Relaxed structures: β-Al0.25In0.5Ga1.25O3/β-Al0.75In0.5Ga0.75O3 on β-Al0.25In0.5Ga1.25O3(001)

Each layer is strained to the substrate's lattice, and an alloy is one ordered cell. In a superlattice, the layers' middles were held while the interfaces relaxed.

Bulk beta-Al0.75In0.5Ga0.75O3, strained in its (001) plane (Al0.75In0.5Ga0.75O3), relaxed in r2SCAN:
{"group": "Pm", "cell": {"a": 5.836, "b": 3.117, "c": 12.562, "beta": 102.9}, "sites": [["Al", "1a", 0.213, 0, 0.9179], ["Al", "1b", 0.2983, 0.5, 0.144], ["Al", "1b", 0.7072, 0.5, 0.8537], ["Ga", "1a", 0.7895, 0, 0.0832], ["Ga", "1b", 0.2012, 0.5, 0.4048], ["Ga", "1b", 0.7971, 0.5, 0.5955], ["In", "1a", 0.331, 0, 0.6667], ["In", "1a", 0.6674, 0, 0.3354], ["O", "1a", 0.1076, 0, 0.1471], ["O", "1a", 0.2567, 0, 0.487], ["O", "1a", 0.4506, 0, 0.8446], ["O", "1a", 0.541, 0, 0.1566], ["O", "1a", 0.7398, 0, 0.5139], ["O", "1a", 0.9038, 0, 0.8545], ["O", "1b", 0.0985, 0.5, 0.6699], ["O", "1b", 0.252, 0.5, 0.9918], ["O", "1b", 0.4005, 0.5, 0.3078], ["O", "1b", 0.6003, 0.5, 0.6937], ["O", "1b", 0.7449, 0.5, 0.0028], ["O", "1b", 0.8996, 0.5, 0.329]]}

A superlattice of the two layers (10 Al, 20 Ga, 10 In and 60 O atoms), relaxed in r2SCAN:
100
Lattice="12.562 0 0 0 3.117 0 6.0094 0 28.6214" pbc="T T T"
O 1.749 0 0.639
O 8.291 1.558 0.573
Ga 11.239 0 1.203
Ga 4.796 1.558 1.157
O 5.749 0 1.473
O 12.2 1.558 1.474
Al 1.467 1.558 1.739
In 7.89 0 1.892
O 3.353 1.558 2.327
O 9.967 0 2.6
O 1.289 0 3.126
O 7.829 1.558 3.402
In 3.346 0 3.857
Ga 9.791 1.558 4.043
O 5.461 0 4.278
O 11.686 1.558 4.317
Ga 12.642 0 4.574
Ga 6.416 1.558 4.596
O 9.466 0 5.194
O 2.929 1.558 5.178
O 6.951 1.558 6.317
O 13.01 0 6.396
Ga 3.473 1.558 6.901
Ga 9.931 0 6.993
O 4.424 0 7.225
O 10.895 1.558 7.233
Al 12.726 1.558 7.493
In 6.567 0 7.64
O 2.038 1.558 8.085
O 8.644 0 8.365
O 12.535 0 8.885
O 6.509 1.558 9.156
In 2.03 0 9.616
Ga 8.467 1.558 9.805
O 4.144 0 10.038
O 10.366 1.558 10.074
Ga 11.321 0 10.329
Ga 5.099 1.558 10.362
O 14.187 1.558 10.941
O 8.144 0 10.958
O 11.694 0 12.146
O 5.638 1.558 12.085
Ga 14.74 1.558 12.661
Ga 8.598 0 12.766
O 3.135 0 12.985
O 9.573 1.558 12.98
Al 11.403 1.558 13.234
In 5.282 0 13.416
O 13.288 1.558 13.826
O 7.335 0 14.166
O 11.207 0 14.628
O 5.273 1.558 14.958
In 13.274 0 15.352
Al 7.144 1.558 15.592
O 15.411 0 15.755
O 8.979 1.558 15.779
Ga 9.943 0 16.03
Ga 3.796 1.558 16.087
O 6.9 0 16.71
O 12.887 1.558 16.672
O 10.318 0 17.849
O 4.334 1.558 17.803
Ga 13.439 1.558 18.388
Al 7.308 0 18.461
O 14.399 0 18.705
O 8.184 1.558 18.678
Al 10.035 1.558 18.942
In 16.56 0 19.127
O 11.96 1.558 19.523
O 6.077 0 19.808
O 9.877 0 20.322
O 16.548 1.558 20.659
In 11.959 0 21.041
Al 5.857 1.558 21.267
O 14.107 0 21.453
O 7.68 1.558 21.482
Ga 8.632 0 21.735
Ga 15.058 1.558 21.779
O 5.61 0 22.386
O 11.576 1.558 22.362
O 9.02 0 23.545
O 15.6 1.558 23.493
Al 6.004 0 24.144
Ga 12.136 1.558 24.078
O 13.091 0 24.394
O 6.879 1.558 24.372
Al 8.733 1.558 24.637
In 15.243 0 24.81
O 10.66 1.558 25.217
O 17.336 0 25.487
O 8.575 0 26.018
O 15.238 1.558 26.33
In 10.661 0 26.737
Al 17.127 1.558 26.911
O 12.81 0 27.153
O 6.385 1.558 27.191
Ga 7.346 0 27.453
Ga 13.767 1.558 27.476
O 16.847 0 28.007
O 10.264 1.558 28.056
